Relaxed surfaces of MnPt2 (I4/mmm)

Miller indices refer to the conventional cell with roughly a = 2.8 Å, c = 11.3 Å. A slab's termination, or an adsorbate's site, needn't be the most stable one. Unless it was free, the lattice is the bulk crystal's, which may come from another functional.

A (001) slab (4 Mn and 8 Pt atoms), relaxed in r2SCAN:
12
Lattice="3.9153 0 0 0 3.945 0 0 0 23.7118" pbc="T T F"
Pt 0 0 7.181
Pt 1.958 1.973 7.181
Mn 1.958 0 8.948
Mn 0 1.973 8.948
Pt 0 0 10.821
Pt 1.958 1.973 10.821
Pt 1.958 0 12.89
Pt 0 1.973 12.89
Mn 0 0 14.764
Mn 1.958 1.973 14.764
Pt 1.958 0 16.531
Pt 0 1.973 16.531

A (103) slab (10 Mn and 20 Pt atoms), relaxed in r2SCAN:
30
Lattice="5.5581 0 0 1.4211 7.1081 0 0 0 23.38" pbc="T T F"
Mn 1.348 2.218 7.118
Mn 4.127 2.218 7.118
Pt 2.746 4.536 7.232
Pt 5.525 4.536 7.232
Pt 4.145 7.003 7.206
Pt 6.924 7.003 7.206
Mn 1.334 0.544 9.391
Mn 4.113 0.544 9.391
Pt 2.733 2.843 9.383
Pt 5.513 2.843 9.383
Pt 1.349 5.346 9.542
Pt 4.128 5.346 9.542
Pt 2.722 1.27 11.605
Pt 5.501 1.27 11.605
Mn 2.737 6.068 11.69
Mn 5.516 6.068 11.69
Pt 1.331 3.757 11.775
Pt 4.11 3.757 11.775
Pt 4.125 6.789 13.838
Pt 6.904 6.789 13.838
Pt 1.319 2.184 13.997
Pt 4.098 2.184 13.997
Mn 2.719 4.483 13.989
Mn 5.498 4.483 13.989
Pt 1.306 0.491 16.148
Pt 4.086 0.491 16.148
Pt 1.329 5.133 16.174
Pt 4.108 5.133 16.174
Mn 2.705 2.81 16.262
Mn 5.484 2.81 16.262

A (105) slab (12 Mn and 24 Pt atoms), relaxed in r2SCAN:
36
Lattice="5.5581 0 0 -1.3369 9.0231 0 0 0 24.202" pbc="T T F"
Pt -0.029 0.508 7.22
Pt 2.75 0.508 7.22
Mn 1.363 2.684 7.622
Mn 4.142 2.684 7.622
Pt -0.016 4.836 8.31
Pt 2.763 4.836 8.31
Pt 1.381 7.186 8.818
Pt 4.16 7.186 8.818
Mn 1.35 0.428 9.415
Mn 4.129 0.428 9.415
Pt -0.027 2.682 9.996
Pt 2.752 2.682 9.996
Pt 1.367 5.086 10.745
Pt 4.146 5.086 10.745
Mn -0.002 7.331 11.151
Mn 2.777 7.331 11.151
Pt -0.039 0.561 11.71
Pt 2.74 0.561 11.71
Pt 1.355 2.971 12.492
Pt 4.134 2.971 12.492
Mn -0.019 5.225 13.051
Mn 2.76 5.225 13.051
Pt 1.391 7.47 13.457
Pt 4.17 7.47 13.457
Pt 1.343 0.851 14.206
Pt 4.122 0.851 14.206
Mn -0.034 3.105 14.787
Mn 2.745 3.105 14.787
Pt 1.377 5.369 15.384
Pt 4.156 5.369 15.384
Pt -0.005 7.72 15.892
Pt 2.774 7.72 15.892
Mn -0.047 0.848 16.58
Mn 2.732 0.848 16.58
Pt 1.345 3.024 16.982
Pt 4.124 3.024 16.982

A (107) slab (16 Mn and 32 Pt atoms), relaxed in r2SCAN:
48
Lattice="5.5581 0 0 1.4632 11.3027 0 0 0 25.9353" pbc="T T F"
Pt 1.439 11.003 7.25
Pt 4.218 11.003 7.25
Mn 1.369 1.799 8.012
Mn 4.148 1.799 8.012
Pt 1.419 8.533 8.586
Pt 4.198 8.533 8.586
Pt 2.769 3.829 9.005
Pt 5.548 3.829 9.005
Mn 2.817 10.639 9.431
Mn 5.596 10.639 9.431
Pt 1.382 6.1 9.824
Pt 4.161 6.1 9.824
Pt 2.755 1.459 10.36
Pt 5.534 1.459 10.36
Mn 2.795 8.23 10.794
Mn 5.574 8.23 10.794
Pt 1.369 3.727 11.443
Pt 4.148 3.727 11.443
Pt 1.42 10.401 11.729
Pt 4.199 10.401 11.729
Mn 2.777 5.866 12.181
Mn 5.556 5.866 12.181
Pt 1.355 1.345 12.861
Pt 4.134 1.345 12.861
Pt 1.403 7.995 13.074
Pt 4.182 7.995 13.074
Mn 2.76 3.474 13.754
Mn 5.539 3.474 13.754
Pt 2.802 10.242 14.206
Pt 5.581 10.242 14.206
Pt 1.389 5.613 14.492
Pt 4.168 5.613 14.492
Mn 2.742 1.11 15.141
Mn 5.521 1.11 15.141
Pt 2.782 7.881 15.576
Pt 5.561 7.881 15.576
Pt 1.376 3.24 16.112
Pt 4.155 3.24 16.112
Mn 1.404 10.004 16.504
Mn 4.183 10.004 16.504
Pt 2.768 5.511 16.931
Pt 5.547 5.511 16.931
Pt 1.339 0.807 17.35
Pt 4.119 0.807 17.35
Mn 1.389 7.541 17.923
Mn 4.168 7.541 17.923
Pt 2.782 9.639 18.686
Pt 5.561 9.639 18.686
